Relaxed surfaces of Cs2Mg2S3O12 (P213)

Miller indices refer to the conventional cell with roughly a = 10.2 Å. A slab's termination, or an adsorbate's site, needn't be the most stable one. Unless it was free, the lattice is the bulk crystal's, which may come from another functional.

A (201) slab (24 Cs, 24 Mg, 144 O and 36 S atoms), relaxed in r2SCAN with the first 148 atoms held:
228
Lattice="10.162 0 0 0 22.7229 0 0 0 33.3767" pbc="T T F"
O 5.27 1.619 12.411
O 5.069 21.939 12.385
O 5.486 7.094 12.499
O 9.281 1.709 12.582
O 6.012 19.144 12.613
Mg 8.662 22.463 12.609
Cs 2.1 1.333 12.735
O 7.645 3.486 12.702
O 5.093 4.722 12.736
O 5.275 14.59 12.735
O 8.029 20.459 12.831
O 3.249 6.302 12.871
Mg 0.876 10.265 12.888
O 7.598 15.186 12.871
Mg 1.5 5.215 13.02
O 7.214 9.443 13.004
O 9.968 3.953 13.097
S 7.408 19.139 13.081
S 5.49 0.374 13.192
S 4.672 6.062 13.177
S 8.9 2.948 13.288
O 2.676 13.665 13.52
O 6.913 0.273 13.568
Cs 0.7 19.512 13.593
S 6.343 15.04 13.653
O 9.231 10.406 13.925
O 1.466 8.683 14.118
O 3.615 20.023 14.108
Cs 8.062 6.272 14.219
Cs 4.381 9.402 14.218
S 7.835 10.035 14.21
O 5.962 16.348 14.22
O 9.973 16.538 14.19
O 2.405 3.879 14.308
O 1.989 11.467 14.257
O 4.676 0.451 14.425
O 9.757 22.272 14.407
O 7.486 18.844 14.524
O 4.892 6.185 14.642
O 0.881 6.375 14.612
O 7.07 11.256 14.575
S 2.754 12.688 14.622
Cs 9.462 13.321 14.614
Cs 2.981 16.451 14.613
O 8.696 2.7 14.725
O 6.547 14.039 14.714
O 4.15 12.317 14.907
Cs 5.781 3.211 15.239
S 1.262 7.683 15.179
O 7.757 9.058 15.312
O 1.832 22.45 15.264
S 3.819 19.775 15.544
S 0.409 22.349 15.64
S 9.753 16.661 15.655
O 4.887 18.77 15.735
S 2.327 3.584 15.751
O 2.133 13.28 15.828
Mg 6.581 17.508 15.812
Mg 5.957 12.458 15.944
O 2.948 2.264 16.001
O 2.517 7.537 15.961
O 8.33 16.421 15.961
O 0.194 8.133 16.097
O 0.012 18.001 16.096
O 2.564 19.237 16.13
Cs 7.181 21.39 16.097
Mg 3.581 0.26 16.223
O 0.931 3.579 16.219
O 0.405 15.628 16.333
O 4.2 21.013 16.25
O 10.15 0.783 16.447
O 0.189 21.104 16.421
O 3.092 4.608 16.508
Mg 4.205 6.425 16.649
Mg 9.286 2.664 16.728
O 8.173 4.481 16.868
O 5.069 8.306 16.929
O 5.27 10.708 16.956
O 5.486 16.184 17.044
O 9.281 10.799 17.127
O 6.012 5.511 17.158
Mg 8.662 8.829 17.154
O 7.645 12.575 17.247
O 5.275 0.956 17.279
Cs 2.1 10.422 17.279
O 5.093 13.811 17.28
O 7.598 1.552 17.416
O 8.029 6.825 17.376
O 3.249 15.391 17.415
Mg 0.876 19.354 17.433
O 7.214 18.533 17.549
S 7.408 5.505 17.626
O 9.968 13.042 17.641
Mg 1.5 14.304 17.564
S 5.49 9.463 17.737
S 4.672 15.151 17.722
S 8.9 12.037 17.832
O 2.676 0.032 18.065
Cs 0.7 5.878 18.137
O 6.913 9.362 18.112
S 6.343 1.406 18.198
O 9.231 19.495 18.469
O 9.973 2.905 18.735
O 3.615 6.39 18.652
O 1.466 17.773 18.663
O 5.962 2.714 18.765
Cs 8.062 15.361 18.764
Cs 4.381 18.491 18.763
S 7.835 19.124 18.754
O 1.989 20.556 18.802
O 2.405 12.968 18.852
O 9.757 8.638 18.952
O 4.676 9.54 18.97
O 7.486 5.21 19.069
O 7.07 20.345 19.119
Cs 2.981 2.818 19.158
O 4.892 15.274 19.186
O 0.881 15.464 19.156
S 2.754 21.777 19.167
Cs 9.462 22.41 19.158
O 6.547 0.406 19.258
O 8.696 11.789 19.269
O 4.15 21.406 19.452
S 1.262 16.772 19.723
O 1.832 8.817 19.809
Cs 5.781 12.3 19.784
O 7.757 18.147 19.857
S 3.819 6.142 20.089
S 9.753 3.027 20.199
S 0.409 8.715 20.185
O 4.887 5.136 20.28
S 2.327 12.673 20.296
Mg 6.581 3.874 20.357
O 2.133 22.369 20.372
O 8.33 2.787 20.506
O 2.948 11.353 20.546
O 2.517 16.626 20.505
Mg 5.957 21.547 20.489
O 0.012 4.367 20.641
Cs 7.181 7.756 20.642
O 0.194 17.222 20.642
O 2.564 5.603 20.675
O 4.2 7.38 20.795
Mg 3.581 9.349 20.767
O 0.931 12.668 20.763
O 0.405 1.995 20.878
O 0.189 7.47 20.965
O 10.15 9.873 20.992
Cs 8.566 3.548 7.715
O 6.457 5.535 7.925
O 8.315 0.467 8.449
Cs 0.728 10.587 8.814
S 5.935 5.59 9.282
O 4.525 5.199 9.377
O 3.59 10.718 9.474
O 10.115 7.543 9.601
O 2.351 17.424 9.721
S 8.62 0.923 9.789
O 9.774 1.828 9.823
O 6.086 7.003 9.797
O 9.804 13.129 9.847
Cs 3.046 7.527 9.881
O 6.736 4.656 10.155
O 7.402 1.638 10.342
O 1.847 13.553 10.735
O 8.877 22.466 10.705
S 3.958 10.767 10.886
S 9.913 7.628 11.043
O 5.167 9.894 11.119
S 0.427 13.328 11.064
S 2.358 17.295 11.144
Mg 6.433 3.049 11.264
Mg 6.574 8.187 11.316
O 4.313 12.159 11.306
O 8.478 7.519 11.403
Cs 7.246 12.359 11.403
O 0.243 8.966 11.497
O 3.108 16.094 11.622
O 0.508 6.551 11.742
O 2.844 10.259 11.73
O 0.977 17.24 11.735
Mg 3.495 14.066 11.769
O 10.043 14.48 11.838
O 3.024 18.513 11.799
O 0.297 12.099 11.917
Mg 9.326 16.338 12.329
O 8.178 18.106 12.348
Mg 4.345 19.929 12.319
O 3.097 13.706 21.029
Mg 4.245 15.474 21.048
Mg 9.426 11.883 21.058
O 4.962 17.332 21.539
O 5.378 19.713 21.46
O 5.589 2.538 21.635
O 8.105 13.299 21.578
O 6.058 14.572 21.641
Mg 8.576 17.746 21.607
O 7.925 21.553 21.647
O 8.189 15.718 21.755
O 5.323 0.123 21.88
O 3.397 1.571 21.973
Cs 2.165 19.453 21.973
Mg 1.493 0.903 22.061
Mg 1.352 6.04 22.113
O 9.394 19.653 22.07
S 7.439 14.517 22.233
S 4.832 1.461 22.334
S 5.508 18.484 22.313
O 0.086 21.918 22.258
S 9.039 21.045 22.491
O 6.928 18.259 22.641
O 3.796 9.346 22.672
O 2.321 7.451 23.034
O 1.655 4.433 23.221
Cs 8.127 1.562 23.496
O 4.723 18.683 23.53
O 1.005 2.086 23.58
O 4.693 7.261 23.554
S 3.539 8.167 23.587
O 7.432 14.388 23.656
O 5.034 1.546 23.775
O 8.671 21.094 23.902
O 9.606 3.891 24
S 0.854 3.499 24.095
Cs 5.809 21.225 24.562
O 3.234 8.622 24.928
O 1.376 3.554 25.452
Cs 3.485 5.541 25.662

A (201) slab (40 Cs, 40 Mg, 240 O and 60 S atoms), relaxed in r2SCAN with the first 148 atoms held:
380
Lattice="10.162 0 0 0 22.7229 0 0 0 42.4658" pbc="T T F"
O 5.069 8.306 16.929
O 5.27 10.708 16.956
O 5.486 16.184 17.044
O 9.281 10.799 17.127
O 6.012 5.511 17.158
Mg 8.662 8.829 17.154
O 7.645 12.575 17.247
O 5.275 0.956 17.279
Cs 2.1 10.422 17.279
O 5.093 13.811 17.28
O 7.598 1.552 17.416
O 8.029 6.825 17.376
O 3.249 15.391 17.415
Mg 0.876 19.354 17.433
O 7.214 18.533 17.549
S 7.408 5.505 17.626
O 9.968 13.042 17.641
Mg 1.5 14.304 17.564
S 5.49 9.463 17.737
S 4.672 15.151 17.722
S 8.9 12.037 17.832
O 2.676 0.032 18.065
Cs 0.7 5.878 18.137
O 6.913 9.362 18.112
S 6.343 1.406 18.198
O 9.231 19.495 18.469
O 9.973 2.905 18.735
O 3.615 6.39 18.652
O 1.466 17.773 18.663
O 5.962 2.714 18.765
Cs 8.062 15.361 18.764
Cs 4.381 18.491 18.763
S 7.835 19.124 18.754
O 1.989 20.556 18.802
O 2.405 12.968 18.852
O 9.757 8.638 18.952
O 4.676 9.54 18.97
O 7.486 5.21 19.069
O 7.07 20.345 19.119
Cs 2.981 2.818 19.158
O 4.892 15.274 19.186
O 0.881 15.464 19.156
S 2.754 21.777 19.167
Cs 9.462 22.41 19.158
O 6.547 0.406 19.258
O 8.696 11.789 19.269
O 4.15 21.406 19.452
S 1.262 16.772 19.723
O 1.832 8.817 19.809
Cs 5.781 12.3 19.784
O 7.757 18.147 19.857
S 3.819 6.142 20.089
S 9.753 3.027 20.199
S 0.409 8.715 20.185
O 4.887 5.136 20.28
S 2.327 12.673 20.296
Mg 6.581 3.874 20.357
O 2.133 22.369 20.372
O 8.33 2.787 20.506
O 2.948 11.353 20.546
O 2.517 16.626 20.505
Mg 5.957 21.547 20.489
O 0.012 4.367 20.641
Cs 7.181 7.756 20.642
O 0.194 17.222 20.642
O 2.564 5.603 20.675
O 4.2 7.38 20.795
Mg 3.581 9.349 20.767
O 0.931 12.668 20.763
O 0.405 1.995 20.878
O 0.189 7.47 20.965
O 10.15 9.873 20.992
O 3.092 13.697 21.053
Mg 4.205 15.514 21.194
Mg 9.286 11.753 21.272
O 8.173 13.57 21.413
O 5.069 17.395 21.474
O 5.27 19.797 21.501
O 5.486 2.55 21.588
O 6.012 14.6 21.702
Mg 8.662 17.918 21.698
O 9.281 19.888 21.671
O 5.093 0.177 21.825
O 5.275 10.045 21.824
Cs 2.1 19.511 21.824
O 7.645 21.664 21.791
O 8.029 15.914 21.92
O 3.249 1.757 21.96
Mg 0.876 5.72 21.977
O 7.598 10.641 21.96
Mg 1.5 0.671 22.109
O 7.214 4.899 22.093
S 7.408 14.595 22.17
O 9.968 22.131 22.186
S 4.672 1.517 22.266
S 5.49 18.552 22.281
S 8.9 21.126 22.377
O 2.676 9.121 22.609
S 6.343 10.496 22.742
Cs 0.7 14.968 22.682
O 6.913 18.451 22.657
O 9.231 5.862 23.014
O 1.466 4.139 23.208
O 3.615 15.479 23.197
Cs 8.062 1.727 23.308
Cs 4.381 4.857 23.308
S 7.835 5.491 23.299
O 1.989 6.923 23.346
O 5.962 11.803 23.309
O 9.973 11.994 23.28
O 2.405 22.057 23.397
O 9.757 17.728 23.496
O 4.676 18.629 23.514
O 7.486 14.299 23.614
O 4.892 1.64 23.731
O 0.881 1.831 23.701
O 7.07 6.711 23.664
S 2.754 8.143 23.711
Cs 9.462 8.776 23.703
Cs 2.981 11.907 23.702
O 6.547 9.495 23.803
O 8.696 20.878 23.814
O 4.15 7.772 23.996
S 1.262 3.138 24.268
Cs 5.781 21.389 24.329
O 7.757 4.513 24.401
O 1.832 17.906 24.353
S 3.819 15.231 24.633
S 9.753 12.116 24.744
S 0.409 17.805 24.729
O 4.887 14.226 24.824
S 2.327 21.762 24.84
O 2.133 8.735 24.917
Mg 6.581 12.963 24.901
O 2.517 2.992 25.05
Mg 5.957 7.914 25.033
O 8.33 11.876 25.051
O 2.948 20.443 25.09
O 0.194 3.589 25.187
O 0.012 13.457 25.185
O 2.564 14.693 25.219
Cs 7.181 16.845 25.187
O 4.2 16.469 25.339
Mg 3.581 18.438 25.312
O 0.931 21.757 25.308
O 0.405 11.084 25.422
O 0.189 16.559 25.51
O 10.15 18.962 25.536
Cs 8.851 3.89 7.997
O 6.455 5.498 7.991
O 8.47 0.764 8.587
Cs 0.707 10.521 8.779
S 5.94 5.577 9.349
O 4.558 5.1 9.475
O 3.554 10.67 9.511
O 10.095 7.454 9.65
O 2.464 17.322 9.726
O 6.006 7.016 9.804
O 9.883 13.092 9.823
Cs 2.986 7.416 9.916
S 8.671 1.119 9.975
O 9.798 2.065 10.13
O 6.806 4.741 10.26
O 7.419 1.747 10.525
O 1.921 13.504 10.735
O 8.946 22.617 10.818
S 3.937 10.696 10.916
S 0.498 13.283 11.046
S 9.839 7.637 11.077
O 5.124 9.795 11.131
S 2.477 17.192 11.148
Mg 6.393 3.171 11.412
O 8.39 7.565 11.374
Mg 6.462 8.144 11.366
O 4.324 12.067 11.362
Cs 7.296 12.295 11.369
O 0.187 8.986 11.47
O 3.223 15.991 11.625
O 1.099 17.138 11.744
O 2.821 10.193 11.765
Mg 3.548 13.99 11.816
O 10.109 14.426 11.824
O 3.145 18.4 11.805
Cs 1.92 1.458 11.882
O 0.374 6.591 11.874
O 0.356 12.053 11.893
O 5.101 1.535 12.211
O 4.7 21.851 12.207
O 8.42 18.034 12.265
O 6.213 19.004 12.322
Mg 4.459 19.789 12.349
Mg 9.473 16.272 12.357
O 5.313 6.986 12.517
O 5.398 14.513 12.619
O 5.105 4.569 12.673
O 3.139 5.993 12.691
O 8.154 20.382 12.722
Mg 8.473 22.447 12.699
O 7.712 3.463 12.844
Mg 0.957 10.287 12.844
O 9.285 1.61 12.944
O 7.692 15.182 12.879
S 7.564 19.042 12.919
S 5.217 0.285 12.994
O 10.066 3.886 13.011
O 7.184 9.391 12.991
S 4.556 5.856 13.113
Mg 1.315 5.312 13.212
O 6.638 0.059 13.358
S 8.984 2.961 13.409
Cs 0.794 19.543 13.415
O 2.679 13.659 13.581
S 6.399 15.012 13.588
O 9.225 10.384 13.835
O 1.467 8.654 14.124
O 3.674 19.962 14.14
O 4.447 0.421 14.245
Cs 7.982 6.258 14.158
Cs 4.407 9.368 14.221
S 7.839 10.012 14.167
O 5.962 16.297 14.17
O 10.076 16.517 14.242
O 2.331 3.837 14.324
O 1.994 11.454 14.308
O 7.484 18.776 14.375
O 9.686 22.098 14.364
O 7.079 11.238 14.528
O 4.684 5.998 14.584
Cs 9.488 13.289 14.594
Cs 3.018 16.481 14.608
S 2.766 12.666 14.672
O 6.576 14.012 14.665
O 0.793 6.403 14.762
O 8.805 2.961 14.865
O 4.166 12.294 14.92
O 1.769 22.471 15.14
Cs 5.787 3.131 15.216
S 1.253 7.727 15.242
O 7.791 9.051 15.289
S 3.854 19.767 15.595
S 0.369 22.301 15.57
S 9.796 16.675 15.691
S 2.329 3.551 15.771
Mg 6.608 17.474 15.753
O 4.953 18.802 15.801
Mg 5.981 12.463 15.926
O 2.16 13.256 15.881
O 8.364 16.44 15.949
O 2.98 2.248 16.018
O 2.521 7.55 15.99
O 0.038 18.031 16.088
Cs 7.172 21.348 16.076
Mg 3.503 0.274 16.154
O 0.231 8.248 16.166
O 2.604 19.217 16.158
O 4.189 21.041 16.247
O 10.054 0.736 16.34
O 0.963 3.533 16.312
O 0.422 15.656 16.406
O 0.237 21.079 16.406
O 3.105 4.589 16.5
Mg 4.195 6.392 16.655
Mg 9.3 2.667 16.78
O 8.173 4.484 16.88
O 3.092 0.061 25.586
Mg 4.219 1.878 25.686
Mg 9.276 20.875 25.81
O 8.186 22.678 25.966
O 4.973 3.809 26.125
O 5.318 6.188 26.06
O 5.503 11.611 26.06
O 6.044 1.012 26.154
O 9.27 6.226 26.218
Mg 8.584 4.271 26.312
O 7.685 8.051 26.308
O 5.312 19.02 26.3
O 8.061 2.296 26.447
Cs 2.091 5.919 26.389
O 5.119 9.237 26.377
O 3.283 10.827 26.516
Mg 0.9 14.804 26.54
O 7.602 19.717 26.476
O 7.241 14.011 26.585
S 7.41 0.994 26.695
O 10.034 8.465 26.665
Mg 1.527 9.794 26.713
S 4.715 10.592 26.775
S 5.45 4.967 26.896
S 8.935 7.501 26.87
O 2.71 18.217 27.177
S 6.334 19.54 27.224
Cs 0.706 1.414 27.25
O 6.85 4.796 27.326
O 9.247 14.974 27.546
O 3.724 1.583 27.601
O 5.874 20.865 27.704
O 1.495 13.255 27.8
S 7.847 14.601 27.794
Cs 8.099 10.786 27.858
Cs 4.407 13.978 27.871
O 1.998 16.03 27.937
O 9.765 21.269 27.882
O 7.412 0.707 28.142
O 4.605 5.17 28.102
O 2.403 8.491 28.09
O 9.528 4.124 28.221
O 4.995 10.75 28.224
O 7.075 15.813 28.158
Cs 9.488 17.9 28.245
O 8.755 7.306 28.326
O 0.881 10.97 28.296
S 2.758 17.256 28.299
O 6.548 18.613 28.342
Cs 2.901 21.009 28.308
O 4.144 16.884 28.631
S 1.318 12.255 28.878
O 7.76 13.608 28.885
S 3.903 1.584 29.057
O 1.557 4.485 29.107
Cs 5.875 7.724 29.051
Mg 6.396 21.955 29.254
S 9.637 21.412 29.353
O 4.985 0.659 29.455
O 4.204 2.934 29.522
S 0.136 4.26 29.472
S 2.483 8.226 29.547
O 2.103 17.877 29.475
O 2.631 1.082 29.622
O 2.611 12.085 29.586
Mg 6.038 16.98 29.621
O 3.073 6.886 29.744
Mg 3.392 4.82 29.767
O 0.317 12.754 29.847
O 8.22 21.274 29.775
O 0.024 22.698 29.792
O 0.232 20.281 29.949
Mg 9.54 7.478 30.117
O 1.132 8.263 30.144
Mg 4.392 10.995 30.109
O 3.339 9.234 30.201
O 0.02 3.009 30.255
O 9.781 5.416 30.259
Cs 7.001 3.087 30.584
O 5.028 12.841 30.642
Mg 8.629 13.277 30.649
O 5.437 15.214 30.573
O 5.455 20.676 30.592
O 8.226 8.867 30.661
O 6.18 10.129 30.721
O 7.902 17.075 30.701
O 8.304 11.276 30.841
O 5.268 18.282 30.996
Mg 1.312 1.374 31.053
Cs 2.215 14.973 31.097
O 9.405 15.2 31.104
Mg 1.381 19.124 31.1
O 3.309 19.703 31.092
S 7.558 10.076 31.318
O 0.043 17.473 31.335
S 5.579 13.985 31.42
S 4.758 19.63 31.389
S 9.018 16.571 31.549
O 3.865 4.65 31.648
O 7.002 13.763 31.73
O 2.338 2.797 31.941
O 1.725 22.526 32.205
O 4.717 2.48 32.335
S 3.59 3.425 32.491
Cs 8.067 19.851 32.55
O 4.802 14.176 32.643
O 7.545 9.945 32.74
O 0.925 20.251 32.662
O 5.014 19.814 32.816
O 8.635 16.597 32.955
O 9.639 22.167 32.991
S 0.859 21.69 33.117
Cs 5.788 16.746 33.687
O 3.389 3.78 33.879
Cs 3.77 0.654 34.468
O 1.374 21.769 34.475
